Relaxed surfaces of InTe2 (Cmcm)

Miller indices refer to the conventional cell with roughly a = 4.4 Å, b = 13.8 Å, c = 6.2 Å. A slab's termination, or an adsorbate's site, needn't be the most stable one. Unless it was free, the lattice is the bulk crystal's, which may come from another functional.

A (021) slab (8 In and 16 Te atoms), relaxed in r2SCAN+rVV10:
24
Lattice="4.2682 0 0 -2.1341 9.3994 0 0 0 31.4736" pbc="T T F"
Te 0 7.294 7.215
Te 0 1.926 7.895
In 2.134 6.114 8.801
In 2.134 0.216 9.069
Te 0 4.097 9.861
Te 2.134 8.287 10.722
Te 2.134 2.15 11.741
Te 0 5.972 12.395
In 0 0.8 13.239
In 2.134 4.421 13.684
Te 0 8.555 14.587
Te 0 3.047 15.223
Te 2.134 6.353 16.251
Te 2.134 0.845 16.887
In 0 4.978 17.79
In 2.134 8.6 18.234
Te 2.134 3.427 19.079
Te 0 7.249 19.733
Te 0 1.112 20.751
Te 2.134 5.302 21.613
In 0 9.184 22.404
In 0 3.286 22.673
Te 2.134 7.473 23.578
Te 2.134 2.105 24.258

A (171) slab (14 In and 28 Te atoms), relaxed in r2SCAN+rVV10 with the first 15 atoms held:
42
Lattice="7.3165 0 0 1.3981 14.1511 0 0 0 26.8665" pbc="T T F"
Te 2.528 5.078 11.217
In 1.36 9.399 11.681
In 7.508 13.669 12.058
Te 4.941 3.84 12.522
Te 2.605 11.949 12.56
Te 7.355 2.105 13.001
Te 3.773 8.147 12.963
In 6.186 6.427 13.465
In 5.018 10.697 13.842
Te 2.452 0.867 14.306
Te 7.431 8.976 14.344
Te 1.283 5.175 14.747
Te 6.263 13.284 14.785
In 3.697 3.455 15.249
In 2.528 7.724 15.626
Te 5.237 13.124 7.234
Te 2.579 3.279 7.443
Te 7.15 11.366 8.192
In 4.657 1.525 8.386
Te 6.39 3.773 8.559
In 4.049 5.292 8.83
Te 2.63 9.828 8.977
Te 4.955 7.992 9.173
Te 0.106 0.083 9.257
In 3.704 12.488 9.869
In 1.227 2.599 10.188
Te 7.368 6.871 10.689
Te 6.294 11.13 10.933
Te 3.672 0.8 10.951
Te 1.446 11.93 15.88
Te 4.908 5.981 16.259
Te 6.216 2.198 16.441
Te 3.778 10.211 16.55
In 1.275 0.372 17.038
In 7.419 4.811 17.271
Te 2.531 2.902 18.075
In 7.275 11.687 18.284
Te 1.344 7.241 18.415
Te 6.448 8.937 18.371
In 4.834 1.087 18.628
Te 4.713 12.922 18.589
Te 8.543 13.889 19.689
